Relaxed structures from a DFT study of Ir(acac)(CO)2 adsorbed on Ir(111) precovered with 5.6 CO per nm²

They can include metastable forms and reference structures, such as a clean host or a free molecule. Learned potentials proposed many of the starting structures, and made any amorphous part.

A slab (C16H7Ir151O13), relaxed in rev-vdW-DF2 with the first 100 atoms held:
187
Lattice="13.643 0 0 -6.8215 11.8152 0 0 0 32.5" pbc="T T F"
Ir 1.364 0.788 6
Ir 4.093 0.788 6
Ir 6.821 0.788 6
Ir 9.55 0.788 6
Ir 12.279 0.788 6
Ir 0 3.151 6
Ir 2.729 3.151 6
Ir 5.457 3.151 6
Ir 8.186 3.151 6
Ir 10.914 3.151 6
Ir -1.364 5.514 6
Ir 1.364 5.514 6
Ir 4.093 5.514 6
Ir 6.822 5.514 6
Ir 9.55 5.514 6
Ir -2.729 7.877 6
Ir 0 7.877 6
Ir 2.729 7.877 6
Ir 5.457 7.877 6
Ir 8.186 7.877 6
Ir -4.093 10.24 6
Ir -1.364 10.24 6
Ir 1.364 10.24 6
Ir 4.093 10.24 6
Ir 6.822 10.24 6
Ir 0 0 8.228
Ir 2.729 0 8.228
Ir 5.457 0 8.228
Ir 8.186 0 8.228
Ir 10.914 0 8.228
Ir -1.364 2.363 8.228
Ir 1.364 2.363 8.228
Ir 4.093 2.363 8.228
Ir 6.822 2.363 8.228
Ir 9.55 2.363 8.228
Ir -2.729 4.726 8.228
Ir 0 4.726 8.228
Ir 2.729 4.726 8.228
Ir 5.457 4.726 8.228
Ir 8.186 4.726 8.228
Ir -4.093 7.089 8.228
Ir -1.364 7.089 8.228
Ir 1.364 7.089 8.228
Ir 4.093 7.089 8.228
Ir 6.821 7.089 8.228
Ir -5.457 9.452 8.228
Ir -2.729 9.452 8.228
Ir 0 9.452 8.228
Ir 2.729 9.452 8.228
Ir 5.457 9.452 8.228
Ir 0 1.575 10.456
Ir 2.729 1.575 10.456
Ir 5.457 1.575 10.456
Ir 8.186 1.575 10.456
Ir 10.914 1.575 10.456
Ir -1.364 3.938 10.456
Ir 1.364 3.938 10.456
Ir 4.093 3.938 10.456
Ir 6.822 3.938 10.456
Ir 9.55 3.938 10.456
Ir -2.729 6.301 10.456
Ir 0 6.301 10.456
Ir 2.729 6.301 10.456
Ir 5.457 6.301 10.456
Ir 8.186 6.301 10.456
Ir -4.093 8.665 10.456
Ir -1.364 8.665 10.456
Ir 1.364 8.665 10.456
Ir 4.093 8.665 10.456
Ir 6.821 8.665 10.456
Ir -5.457 11.027 10.456
Ir -2.729 11.027 10.456
Ir 0 11.027 10.456
Ir 2.729 11.027 10.456
Ir 5.457 11.027 10.456
Ir 1.364 0.788 12.684
Ir 4.093 0.788 12.684
Ir 6.821 0.788 12.684
Ir 9.55 0.788 12.684
Ir 12.279 0.788 12.684
Ir 0 3.151 12.684
Ir 2.729 3.151 12.684
Ir 5.457 3.151 12.684
Ir 8.186 3.151 12.684
Ir 10.914 3.151 12.684
Ir -1.364 5.514 12.684
Ir 1.364 5.514 12.684
Ir 4.093 5.514 12.684
Ir 6.822 5.514 12.684
Ir 9.55 5.514 12.684
Ir -2.729 7.877 12.684
Ir 0 7.877 12.684
Ir 2.729 7.877 12.684
Ir 5.457 7.877 12.684
Ir 8.186 7.877 12.684
Ir -4.093 10.24 12.684
Ir -1.364 10.24 12.684
Ir 1.364 10.24 12.684
Ir 4.093 10.24 12.684
Ir 6.822 10.24 12.684
Ir 0.006 -0.001 14.896
Ir 10.911 0.002 14.9
Ir 1.354 2.371 14.892
Ir 4.089 2.365 14.871
Ir 6.837 2.357 14.887
Ir 9.573 2.359 14.89
Ir 12.263 2.362 14.939
Ir -2.706 4.727 14.918
Ir 2.713 4.739 14.919
Ir 5.457 4.729 14.872
Ir 8.21 4.733 14.891
Ir -4.077 7.101 14.922
Ir 1.369 7.069 14.914
Ir 4.091 7.088 14.887
Ir 6.834 7.106 14.898
Ir -2.727 9.431 14.919
Ir -0.003 9.431 14.89
Ir 5.473 9.448 14.891
Ir 2.726 9.469 14.923
Ir -4.106 11.799 14.895
Ir -1.367 11.801 14.878
Ir 1.381 11.811 14.879
Ir 0.009 4.727 14.956
Ir -1.373 7.088 14.965
Ir 8.178 9.458 14.954
Ir 0.002 1.56 17.041
Ir 2.786 1.574 17.041
Ir 5.476 1.584 17.049
Ir 8.156 1.591 17.039
Ir 4.151 3.911 17.047
Ir 5.491 6.255 17.043
Ir 1.38 8.665 17.043
Ir 4.096 8.675 17.037
Ir 5.458 11.01 17.042
Ir -0.014 11.051 17.037
Ir 6.825 3.921 17.053
Ir 9.522 3.936 17.057
Ir 8.161 6.259 17.061
Ir -2.703 11.078 17.052
Ir -4.1 8.682 17.239
Ir 10.927 1.54 17.32
Ir -1.368 3.894 17.276
Ir 1.424 3.884 17.295
Ir -2.766 6.281 17.274
Ir 0.038 6.316 17.255
Ir 2.803 6.314 17.294
Ir 6.767 8.637 17.299
Ir -1.331 8.728 17.294
Ir 2.696 10.966 17.29
Ir -5.465 11.093 17.297
C 1.703 3.6 19.1
C -1.339 3.829 19.122
C -2.898 6.246 19.111
C 0.195 6.39 19.096
C 3.189 6.42 19.1
C 6.482 8.525 19.122
C -4.168 8.826 19.082
C -1.16 9.019 19.11
C -5.487 11.462 19.11
C 11.194 1.148 19.239
C 2.705 10.702 19.234
Ir 9.172 0.925 19.314
H 4.738 0.204 20.038
O 11.989 0.97 20.098
H 7.979 5.276 20.079
O 2.817 9.933 20.122
O 7.415 0.355 20.177
O 8.993 2.756 20.183
O 1.901 3.422 20.227
O 0.297 6.434 20.247
O 3.458 6.472 20.224
O -4.212 8.931 20.233
O -1.049 9.193 20.25
O -5.484 11.709 20.24
O -1.3 3.801 20.276
O -2.955 6.252 20.267
O 6.298 8.451 20.262
C 6.525 1.165 20.66
C 7.896 3.244 20.676
C 6.708 2.535 20.873
C 5.214 0.519 20.985
C 7.968 4.698 21.022
H 5.865 3.088 21.283
H 4.537 1.204 21.508
H 8.906 4.921 21.548
H 7.108 5.021 21.619
H -1.447 11.425 21.58

A slab (C16H7Ir151O13), relaxed in rev-vdW-DF2 with the first 100 atoms held:
187
Lattice="13.643 0 0 -6.8215 11.8152 0 0 0 32.5" pbc="T T F"
Ir 1.364 0.788 6
Ir 4.093 0.788 6
Ir 6.821 0.788 6
Ir 9.55 0.788 6
Ir 12.279 0.788 6
Ir 0 3.151 6
Ir 2.729 3.151 6
Ir 5.457 3.151 6
Ir 8.186 3.151 6
Ir 10.914 3.151 6
Ir -1.364 5.514 6
Ir 1.364 5.514 6
Ir 4.093 5.514 6
Ir 6.822 5.514 6
Ir 9.55 5.514 6
Ir -2.729 7.877 6
Ir 0 7.877 6
Ir 2.729 7.877 6
Ir 5.457 7.877 6
Ir 8.186 7.877 6
Ir -4.093 10.24 6
Ir -1.364 10.24 6
Ir 1.364 10.24 6
Ir 4.093 10.24 6
Ir 6.822 10.24 6
Ir 0 0 8.228
Ir 2.729 0 8.228
Ir 5.457 0 8.228
Ir 8.186 0 8.228
Ir 10.914 0 8.228
Ir -1.364 2.363 8.228
Ir 1.364 2.363 8.228
Ir 4.093 2.363 8.228
Ir 6.822 2.363 8.228
Ir 9.55 2.363 8.228
Ir -2.729 4.726 8.228
Ir 0 4.726 8.228
Ir 2.729 4.726 8.228
Ir 5.457 4.726 8.228
Ir 8.186 4.726 8.228
Ir -4.093 7.089 8.228
Ir -1.364 7.089 8.228
Ir 1.364 7.089 8.228
Ir 4.093 7.089 8.228
Ir 6.821 7.089 8.228
Ir -5.457 9.452 8.228
Ir -2.729 9.452 8.228
Ir 0 9.452 8.228
Ir 2.729 9.452 8.228
Ir 5.457 9.452 8.228
Ir 0 1.575 10.456
Ir 2.729 1.575 10.456
Ir 5.457 1.575 10.456
Ir 8.186 1.575 10.456
Ir 10.914 1.575 10.456
Ir -1.364 3.938 10.456
Ir 1.364 3.938 10.456
Ir 4.093 3.938 10.456
Ir 6.822 3.938 10.456
Ir 9.55 3.938 10.456
Ir -2.729 6.301 10.456
Ir 0 6.301 10.456
Ir 2.729 6.301 10.456
Ir 5.457 6.301 10.456
Ir 8.186 6.301 10.456
Ir -4.093 8.665 10.456
Ir -1.364 8.665 10.456
Ir 1.364 8.665 10.456
Ir 4.093 8.665 10.456
Ir 6.821 8.665 10.456
Ir -5.457 11.027 10.456
Ir -2.729 11.027 10.456
Ir 0 11.027 10.456
Ir 2.729 11.027 10.456
Ir 5.457 11.027 10.456
Ir 1.364 0.788 12.684
Ir 4.093 0.788 12.684
Ir 6.821 0.788 12.684
Ir 9.55 0.788 12.684
Ir 12.279 0.788 12.684
Ir 0 3.151 12.684
Ir 2.729 3.151 12.684
Ir 5.457 3.151 12.684
Ir 8.186 3.151 12.684
Ir 10.914 3.151 12.684
Ir -1.364 5.514 12.684
Ir 1.364 5.514 12.684
Ir 4.093 5.514 12.684
Ir 6.822 5.514 12.684
Ir 9.55 5.514 12.684
Ir -2.729 7.877 12.684
Ir 0 7.877 12.684
Ir 2.729 7.877 12.684
Ir 5.457 7.877 12.684
Ir 8.186 7.877 12.684
Ir -4.093 10.24 12.684
Ir -1.364 10.24 12.684
Ir 1.364 10.24 12.684
Ir 4.093 10.24 12.684
Ir 6.822 10.24 12.684
Ir -0.001 0.004 14.899
Ir 2.731 -0.001 14.926
Ir 8.202 0.009 14.924
Ir 10.899 0.003 14.923
Ir 9.553 2.342 14.924
Ir -1.363 2.37 14.945
Ir 1.36 2.353 14.894
Ir 4.071 2.35 14.928
Ir 6.825 2.364 14.897
Ir -0.006 4.714 14.889
Ir 2.738 4.74 14.899
Ir 5.459 4.742 14.901
Ir 8.188 4.739 14.898
Ir 10.919 4.705 14.894
Ir -1.365 7.098 14.881
Ir 1.374 7.086 14.883
Ir 4.088 7.077 14.917
Ir 6.834 7.075 14.918
Ir 9.544 7.095 14.889
Ir 5.462 9.449 14.89
Ir -5.45 9.477 14.93
Ir -2.714 9.457 14.925
Ir -0.013 9.452 14.899
Ir 2.735 9.455 14.891
Ir -1.36 11.812 14.889
Ir 5.462 1.598 17.044
Ir 1.372 3.95 17.044
Ir -2.727 6.298 17.031
Ir 0.007 6.296 17.022
Ir 1.37 8.654 17.033
Ir 0.012 11.013 17.049
Ir 0.008 1.572 17.067
Ir 4.101 3.942 17.059
Ir 6.817 3.937 17.05
Ir 9.538 3.948 17.05
Ir -4.087 8.642 17.053
Ir 4.111 8.67 17.054
Ir 6.814 8.675 17.064
Ir 5.459 10.983 17.064
Ir 2.742 1.63 17.288
Ir 8.14 1.593 17.291
Ir 10.937 1.571 17.274
Ir -1.346 3.963 17.294
Ir 2.698 6.295 17.308
Ir 5.457 6.298 17.282
Ir 8.223 6.295 17.302
Ir -1.342 8.617 17.302
Ir -5.476 10.986 17.29
Ir -2.67 11.018 17.261
Ir 2.725 10.972 17.306
C 10.877 1.627 19.109
C 7.841 1.677 19.114
C -1.406 4.319 19.1
C 2.428 6.324 19.129
C 5.462 6.32 19.127
C 8.5 6.298 19.128
C -1.198 8.279 19.112
C 2.647 10.692 19.123
C -2.321 11.024 19.08
C 3.007 1.707 19.218
C -5.256 10.735 19.211
Ir 1.097 0.927 19.371
O 3.722 2.02 20.105
O -5.029 9.979 20.092
O -1.484 4.567 20.23
O -1.1 8.036 20.239
O -2.07 11.017 20.209
O 7.641 1.722 20.253
O 10.796 1.697 20.263
O 2.238 6.349 20.272
O 5.461 6.342 20.283
O 8.69 6.298 20.269
O 2.587 10.506 20.266
O 0.952 2.614 20.503
O 13.323 0.093 20.562
C 12.97 0.496 21.741
C 0.465 2.695 21.699
H 0.565 4.833 21.746
H 4.262 11.342 21.939
C -0.276 1.696 22.335
C 0.787 3.979 22.398
H 5.651 10.346 22.402
C 5.235 11.363 22.452
H 1.869 4.003 22.603
H -0.624 1.895 23.346
H 0.236 4.078 23.34
H 5.081 11.656 23.496

A slab (C16H7Ir151O13), relaxed in rev-vdW-DF2 with the first 100 atoms held:
187
Lattice="13.643 0 0 -6.8215 11.8152 0 0 0 32.5" pbc="T T F"
Ir 1.364 0.788 6
Ir 4.093 0.788 6
Ir 6.821 0.788 6
Ir 9.55 0.788 6
Ir 12.279 0.788 6
Ir 0 3.151 6
Ir 2.729 3.151 6
Ir 5.457 3.151 6
Ir 8.186 3.151 6
Ir 10.914 3.151 6
Ir -1.364 5.514 6
Ir 1.364 5.514 6
Ir 4.093 5.514 6
Ir 6.822 5.514 6
Ir 9.55 5.514 6
Ir -2.729 7.877 6
Ir 0 7.877 6
Ir 2.729 7.877 6
Ir 5.457 7.877 6
Ir 8.186 7.877 6
Ir -4.093 10.24 6
Ir -1.364 10.24 6
Ir 1.364 10.24 6
Ir 4.093 10.24 6
Ir 6.822 10.24 6
Ir 0 0 8.228
Ir 2.729 0 8.228
Ir 5.457 0 8.228
Ir 8.186 0 8.228
Ir 10.914 0 8.228
Ir -1.364 2.363 8.228
Ir 1.364 2.363 8.228
Ir 4.093 2.363 8.228
Ir 6.822 2.363 8.228
Ir 9.55 2.363 8.228
Ir -2.729 4.726 8.228
Ir 0 4.726 8.228
Ir 2.729 4.726 8.228
Ir 5.457 4.726 8.228
Ir 8.186 4.726 8.228
Ir -4.093 7.089 8.228
Ir -1.364 7.089 8.228
Ir 1.364 7.089 8.228
Ir 4.093 7.089 8.228
Ir 6.821 7.089 8.228
Ir -5.457 9.452 8.228
Ir -2.729 9.452 8.228
Ir 0 9.452 8.228
Ir 2.729 9.452 8.228
Ir 5.457 9.452 8.228
Ir 0 1.575 10.456
Ir 2.729 1.575 10.456
Ir 5.457 1.575 10.456
Ir 8.186 1.575 10.456
Ir 10.914 1.575 10.456
Ir -1.364 3.938 10.456
Ir 1.364 3.938 10.456
Ir 4.093 3.938 10.456
Ir 6.822 3.938 10.456
Ir 9.55 3.938 10.456
Ir -2.729 6.301 10.456
Ir 0 6.301 10.456
Ir 2.729 6.301 10.456
Ir 5.457 6.301 10.456
Ir 8.186 6.301 10.456
Ir -4.093 8.665 10.456
Ir -1.364 8.665 10.456
Ir 1.364 8.665 10.456
Ir 4.093 8.665 10.456
Ir 6.821 8.665 10.456
Ir -5.457 11.027 10.456
Ir -2.729 11.027 10.456
Ir 0 11.027 10.456
Ir 2.729 11.027 10.456
Ir 5.457 11.027 10.456
Ir 1.364 0.788 12.684
Ir 4.093 0.788 12.684
Ir 6.821 0.788 12.684
Ir 9.55 0.788 12.684
Ir 12.279 0.788 12.684
Ir 0 3.151 12.684
Ir 2.729 3.151 12.684
Ir 5.457 3.151 12.684
Ir 8.186 3.151 12.684
Ir 10.914 3.151 12.684
Ir -1.364 5.514 12.684
Ir 1.364 5.514 12.684
Ir 4.093 5.514 12.684
Ir 6.822 5.514 12.684
Ir 9.55 5.514 12.684
Ir -2.729 7.877 12.684
Ir 0 7.877 12.684
Ir 2.729 7.877 12.684
Ir 5.457 7.877 12.684
Ir 8.186 7.877 12.684
Ir -4.093 10.24 12.684
Ir -1.364 10.24 12.684
Ir 1.364 10.24 12.684
Ir 4.093 10.24 12.684
Ir 6.822 10.24 12.684
Ir 0.007 0.005 14.893
Ir 10.904 0.01 14.907
Ir -1.352 2.357 14.91
Ir 1.366 2.378 14.911
Ir 4.098 2.366 14.888
Ir 6.822 2.378 14.911
Ir 9.544 2.374 14.902
Ir -2.735 4.735 14.892
Ir 0.015 4.729 14.88
Ir 2.72 4.733 14.95
Ir 5.443 4.713 14.922
Ir 8.203 4.708 14.942
Ir -4.098 7.1 14.883
Ir -1.366 7.108 14.889
Ir 1.376 7.091 14.889
Ir 4.086 7.073 14.892
Ir 6.821 7.095 14.896
Ir 8.185 9.434 14.923
Ir -0.009 9.47 14.914
Ir 2.72 9.467 14.89
Ir 5.466 9.45 14.887
Ir -4.087 11.804 14.895
Ir -1.363 11.81 14.918
Ir 1.376 11.811 14.929
Ir -2.714 9.461 14.963
Ir 2.722 1.565 17.033
Ir -1.359 3.969 17.003
Ir -2.725 6.317 17.027
Ir 0.008 6.306 17.031
Ir 5.452 6.313 17.047
Ir 8.173 6.316 17.046
Ir 1.373 8.656 17.041
Ir 4.086 8.658 17.03
Ir -5.486 11.044 17.047
Ir 5.465 11.045 17.037
Ir 5.46 1.583 17.053
Ir 8.19 1.591 17.066
Ir 10.912 1.569 17.075
Ir 0.023 1.529 17.178
Ir 1.255 3.931 17.248
Ir 4.06 3.909 17.254
Ir 6.814 3.942 17.294
Ir 2.715 6.332 17.299
Ir -4.12 8.639 17.281
Ir -1.343 8.621 17.302
Ir 6.772 8.662 17.306
Ir 2.765 11.021 17.302
Ir -2.767 11.071 17.298
Ir 0.016 11.056 17.264
Ir 9.562 3.982 17.362
O -1.103 3.901 19.041
C 3.94 3.582 19.066
C 6.807 4.084 19.132
C 2.854 6.595 19.119
C -1.143 8.294 19.109
C -4.174 8.545 19.125
C 6.453 8.594 19.121
C 3.067 10.811 19.108
C 0.024 11.072 19.11
C -2.958 11.355 19.11
C 0.28 3.541 19.208
C 9.771 4.549 19.21
C 0.446 2.044 19.259
H 1.502 1.787 19.434
Ir 10.842 2.772 19.488
H -5.915 11.313 20.021
C -0.377 1.214 20.126
O 9.591 5.356 20.057
C 9.329 1.977 20.151
O 3.882 3.335 20.198
O -1.019 8.064 20.237
O 3.28 10.665 20.239
O -3.105 11.545 20.245
O 6.796 4.196 20.284
H 0.591 5.403 20.251
O 2.97 6.774 20.258
O -4.212 8.52 20.28
O 6.231 8.546 20.257
O 0.012 11.039 20.265
C 0.767 4.331 20.405
O 12.068 1.462 20.484
H 1.824 4.161 20.623
O 8.393 1.551 20.678
C -6.584 11.811 20.74
H 6.29 11.116 21.093
H 0.179 4.02 21.289
H 0.861 0.311 21.595

A slab (C16H7Ir151O13), relaxed in rev-vdW-DF2 with the first 100 atoms held:
187
Lattice="13.643 0 0 -6.8215 11.8152 0 0 0 32.5" pbc="T T F"
Ir 1.364 0.788 6
Ir 4.093 0.788 6
Ir 6.821 0.788 6
Ir 9.55 0.788 6
Ir 12.279 0.788 6
Ir 0 3.151 6
Ir 2.729 3.151 6
Ir 5.457 3.151 6
Ir 8.186 3.151 6
Ir 10.914 3.151 6
Ir -1.364 5.514 6
Ir 1.364 5.514 6
Ir 4.093 5.514 6
Ir 6.822 5.514 6
Ir 9.55 5.514 6
Ir -2.729 7.877 6
Ir 0 7.877 6
Ir 2.729 7.877 6
Ir 5.457 7.877 6
Ir 8.186 7.877 6
Ir -4.093 10.24 6
Ir -1.364 10.24 6
Ir 1.364 10.24 6
Ir 4.093 10.24 6
Ir 6.822 10.24 6
Ir 0 0 8.228
Ir 2.729 0 8.228
Ir 5.457 0 8.228
Ir 8.186 0 8.228
Ir 10.914 0 8.228
Ir -1.364 2.363 8.228
Ir 1.364 2.363 8.228
Ir 4.093 2.363 8.228
Ir 6.822 2.363 8.228
Ir 9.55 2.363 8.228
Ir -2.729 4.726 8.228
Ir 0 4.726 8.228
Ir 2.729 4.726 8.228
Ir 5.457 4.726 8.228
Ir 8.186 4.726 8.228
Ir -4.093 7.089 8.228
Ir -1.364 7.089 8.228
Ir 1.364 7.089 8.228
Ir 4.093 7.089 8.228
Ir 6.821 7.089 8.228
Ir -5.457 9.452 8.228
Ir -2.729 9.452 8.228
Ir 0 9.452 8.228
Ir 2.729 9.452 8.228
Ir 5.457 9.452 8.228
Ir 0 1.575 10.456
Ir 2.729 1.575 10.456
Ir 5.457 1.575 10.456
Ir 8.186 1.575 10.456
Ir 10.914 1.575 10.456
Ir -1.364 3.938 10.456
Ir 1.364 3.938 10.456
Ir 4.093 3.938 10.456
Ir 6.822 3.938 10.456
Ir 9.55 3.938 10.456
Ir -2.729 6.301 10.456
Ir 0 6.301 10.456
Ir 2.729 6.301 10.456
Ir 5.457 6.301 10.456
Ir 8.186 6.301 10.456
Ir -4.093 8.665 10.456
Ir -1.364 8.665 10.456
Ir 1.364 8.665 10.456
Ir 4.093 8.665 10.456
Ir 6.821 8.665 10.456
Ir -5.457 11.027 10.456
Ir -2.729 11.027 10.456
Ir 0 11.027 10.456
Ir 2.729 11.027 10.456
Ir 5.457 11.027 10.456
Ir 1.364 0.788 12.684
Ir 4.093 0.788 12.684
Ir 6.821 0.788 12.684
Ir 9.55 0.788 12.684
Ir 12.279 0.788 12.684
Ir 0 3.151 12.684
Ir 2.729 3.151 12.684
Ir 5.457 3.151 12.684
Ir 8.186 3.151 12.684
Ir 10.914 3.151 12.684
Ir -1.364 5.514 12.684
Ir 1.364 5.514 12.684
Ir 4.093 5.514 12.684
Ir 6.822 5.514 12.684
Ir 9.55 5.514 12.684
Ir -2.729 7.877 12.684
Ir 0 7.877 12.684
Ir 2.729 7.877 12.684
Ir 5.457 7.877 12.684
Ir 8.186 7.877 12.684
Ir -4.093 10.24 12.684
Ir -1.364 10.24 12.684
Ir 1.364 10.24 12.684
Ir 4.093 10.24 12.684
Ir 6.822 10.24 12.684
Ir 8.2 0.006 14.918
Ir 4.072 2.347 14.926
Ir 9.543 2.348 14.895
Ir -1.361 2.369 14.926
Ir 1.365 2.354 14.887
Ir 6.829 2.359 14.897
Ir -2.724 4.716 14.887
Ir -0.013 4.711 14.896
Ir 2.737 4.745 14.899
Ir 5.46 4.733 14.889
Ir 8.186 4.743 14.891
Ir -1.367 7.1 14.882
Ir 1.372 7.085 14.886
Ir 4.098 7.076 14.925
Ir 9.534 7.103 14.898
Ir 5.468 9.444 14.897
Ir -2.723 9.456 14.93
Ir -0.017 9.45 14.9
Ir 2.736 9.452 14.892
Ir -6.813 11.807 14.9
Ir -4.09 11.81 14.929
Ir -1.361 11.808 14.89
Ir 4.08 11.803 14.91
Ir 6.83 7.086 14.951
Ir -5.464 9.468 14.962
Ir 5.482 1.597 17.048
Ir 4.098 3.933 17.045
Ir 6.83 3.919 17.042
Ir 9.55 3.927 17.04
Ir 1.359 3.952 17.044
Ir -2.717 6.298 17.034
Ir -0.003 6.284 17.028
Ir 1.373 8.658 17.035
Ir -0.021 1.583 17.065
Ir 10.933 1.57 17.06
Ir -4.074 8.645 17.07
Ir 4.077 8.668 17.051
Ir 0.023 11.021 17.051
Ir 5.443 11.03 17.057
Ir 2.756 1.641 17.271
Ir 8.185 1.598 17.302
Ir -1.369 3.929 17.307
Ir 2.687 6.295 17.314
Ir 5.439 6.252 17.271
Ir 8.237 6.277 17.293
Ir -1.339 8.619 17.303
Ir 6.8 8.689 17.289
Ir -5.458 11.022 17.307
Ir -2.659 11.028 17.263
Ir 2.743 11.003 17.298
C 8.141 1.736 19.139
C -1.621 4.083 19.119
C 5.421 5.923 19.091
C 8.509 6.21 19.12
C 2.428 6.373 19.135
C -1.204 8.282 19.113
C 6.467 8.716 19.107
C 2.699 10.756 19.119
C -2.239 11.073 19.068
C 3.026 1.768 19.199
C -5.149 10.888 19.238
Ir 1.101 1.03 19.354
O 3.747 2.082 20.08
O -4.835 10.187 20.139
O 5.406 5.697 20.226
O -1.113 8.037 20.241
O 6.222 8.725 20.239
O -1.934 11.097 20.183
O 8.129 1.822 20.294
O -1.837 4.202 20.253
O 8.683 6.173 20.264
O 2.25 6.435 20.278
O 2.643 10.575 20.263
O 13.232 0.241 20.465
O 0.972 2.722 20.474
C 12.782 0.699 21.588
C 0.367 2.853 21.611
H 0.36 4.989 21.64
H 10.747 0.171 21.94
H 5.046 10.606 21.932
C -0.475 1.902 22.187
C 4.929 11.65 22.245
C 0.648 4.155 22.296
H 1.732 4.245 22.468
H -0.917 2.142 23.152
H 0.111 4.238 23.246
H 4.992 11.732 23.337

A slab (C16H7Ir151O13), relaxed in rev-vdW-DF2 with the first 100 atoms held:
187
Lattice="13.643 0 0 -6.8215 11.8152 0 0 0 32.5" pbc="T T F"
Ir 1.364 0.788 6
Ir 4.093 0.788 6
Ir 6.821 0.788 6
Ir 9.55 0.788 6
Ir 12.279 0.788 6
Ir 0 3.151 6
Ir 2.729 3.151 6
Ir 5.457 3.151 6
Ir 8.186 3.151 6
Ir 10.914 3.151 6
Ir -1.364 5.514 6
Ir 1.364 5.514 6
Ir 4.093 5.514 6
Ir 6.822 5.514 6
Ir 9.55 5.514 6
Ir -2.729 7.877 6
Ir 0 7.877 6
Ir 2.729 7.877 6
Ir 5.457 7.877 6
Ir 8.186 7.877 6
Ir -4.093 10.24 6
Ir -1.364 10.24 6
Ir 1.364 10.24 6
Ir 4.093 10.24 6
Ir 6.822 10.24 6
Ir 0 0 8.228
Ir 2.729 0 8.228
Ir 5.457 0 8.228
Ir 8.186 0 8.228
Ir 10.914 0 8.228
Ir -1.364 2.363 8.228
Ir 1.364 2.363 8.228
Ir 4.093 2.363 8.228
Ir 6.822 2.363 8.228
Ir 9.55 2.363 8.228
Ir -2.729 4.726 8.228
Ir 0 4.726 8.228
Ir 2.729 4.726 8.228
Ir 5.457 4.726 8.228
Ir 8.186 4.726 8.228
Ir -4.093 7.089 8.228
Ir -1.364 7.089 8.228
Ir 1.364 7.089 8.228
Ir 4.093 7.089 8.228
Ir 6.821 7.089 8.228
Ir -5.457 9.452 8.228
Ir -2.729 9.452 8.228
Ir 0 9.452 8.228
Ir 2.729 9.452 8.228
Ir 5.457 9.452 8.228
Ir 0 1.575 10.456
Ir 2.729 1.575 10.456
Ir 5.457 1.575 10.456
Ir 8.186 1.575 10.456
Ir 10.914 1.575 10.456
Ir -1.364 3.938 10.456
Ir 1.364 3.938 10.456
Ir 4.093 3.938 10.456
Ir 6.822 3.938 10.456
Ir 9.55 3.938 10.456
Ir -2.729 6.301 10.456
Ir 0 6.301 10.456
Ir 2.729 6.301 10.456
Ir 5.457 6.301 10.456
Ir 8.186 6.301 10.456
Ir -4.093 8.665 10.456
Ir -1.364 8.665 10.456
Ir 1.364 8.665 10.456
Ir 4.093 8.665 10.456
Ir 6.821 8.665 10.456
Ir -5.457 11.027 10.456
Ir -2.729 11.027 10.456
Ir 0 11.027 10.456
Ir 2.729 11.027 10.456
Ir 5.457 11.027 10.456
Ir 1.364 0.788 12.684
Ir 4.093 0.788 12.684
Ir 6.821 0.788 12.684
Ir 9.55 0.788 12.684
Ir 12.279 0.788 12.684
Ir 0 3.151 12.684
Ir 2.729 3.151 12.684
Ir 5.457 3.151 12.684
Ir 8.186 3.151 12.684
Ir 10.914 3.151 12.684
Ir -1.364 5.514 12.684
Ir 1.364 5.514 12.684
Ir 4.093 5.514 12.684
Ir 6.822 5.514 12.684
Ir 9.55 5.514 12.684
Ir -2.729 7.877 12.684
Ir 0 7.877 12.684
Ir 2.729 7.877 12.684
Ir 5.457 7.877 12.684
Ir 8.186 7.877 12.684
Ir -4.093 10.24 12.684
Ir -1.364 10.24 12.684
Ir 1.364 10.24 12.684
Ir 4.093 10.24 12.684
Ir 6.822 10.24 12.684
Ir 2.722 0.017 14.908
Ir 5.459 0.006 14.888
Ir 8.188 0.005 14.893
Ir -1.367 2.37 14.897
Ir 1.369 2.359 14.897
Ir 4.084 2.358 14.902
Ir 6.836 2.372 14.931
Ir 9.536 2.362 14.905
Ir -2.718 4.727 14.93
Ir -0.017 4.727 14.909
Ir 2.727 4.734 14.896
Ir 5.461 4.722 14.899
Ir 8.18 4.715 14.907
Ir -4.088 7.081 14.898
Ir -1.37 7.073 14.907
Ir 1.374 7.092 14.933
Ir 4.077 7.087 14.908
Ir 6.82 7.095 14.898
Ir -2.731 9.449 14.889
Ir 0.011 9.443 14.9
Ir 2.722 9.439 14.907
Ir 8.165 9.447 14.906
Ir 5.466 9.456 14.932
Ir 4.095 11.809 14.899
Ir 6.809 11.802 14.904
Ir 0.003 1.571 17.048
Ir 10.914 1.579 17.047
Ir 1.368 3.939 17.048
Ir 4.091 3.932 17.046
Ir 5.459 6.306 17.049
Ir 8.186 6.299 17.048
Ir 2.728 11.025 17.049
Ir 5.442 1.55 17.065
Ir 9.545 3.934 17.065
Ir -0.005 6.299 17.069
Ir -4.074 8.692 17.054
Ir -1.383 8.688 17.058
Ir 4.088 8.662 17.068
Ir -5.441 11.029 17.065
Ir -2.723 11.023 17.066
Ir -0.028 11.032 17.053
Ir 2.732 1.574 17.301
Ir 8.192 1.554 17.295
Ir -1.35 3.92 17.302
Ir 6.811 3.961 17.299
Ir -2.739 6.332 17.302
Ir 2.738 6.284 17.3
Ir 6.84 8.649 17.301
Ir 1.349 8.691 17.298
Ir 5.448 11.053 17.3
C 8.284 1.361 19.131
C 2.627 1.73 19.134
C -1.235 3.729 19.135
C 6.699 4.111 19.136
C 2.834 6.11 19.137
C -2.857 6.409 19.14
C 6.969 8.514 19.135
C 1.261 8.832 19.136
C 5.354 11.202 19.136
H -1.856 10.275 19.933
O 8.342 1.226 20.277
O 2.533 1.869 20.278
O -1.16 3.598 20.281
O 6.622 4.214 20.285
O 2.893 5.996 20.286
O -2.938 6.451 20.294
O 7.06 8.438 20.286
O 1.204 8.921 20.288
O 5.294 11.3 20.288
H -2.994 9.099 20.665
C -2.247 9.87 20.884
H -1.394 9.418 21.413
H -4.771 10.14 21.729
C -2.817 10.992 21.701
O 4.859 0.097 22.003
C -4.169 10.986 22.059
H 0.026 0.909 22.572
H 6.931 10.946 22.743
C 2.011 0.168 22.805
C 6.311 2.248 23.008
O 7.428 2.538 22.966
C 0.54 0.079 23.084
Ir 4.531 1.768 23.113
O 2.582 1.216 23.288
C 4.208 3.293 24.102
H 0.359 0.206 24.16
O 3.991 4.246 24.715
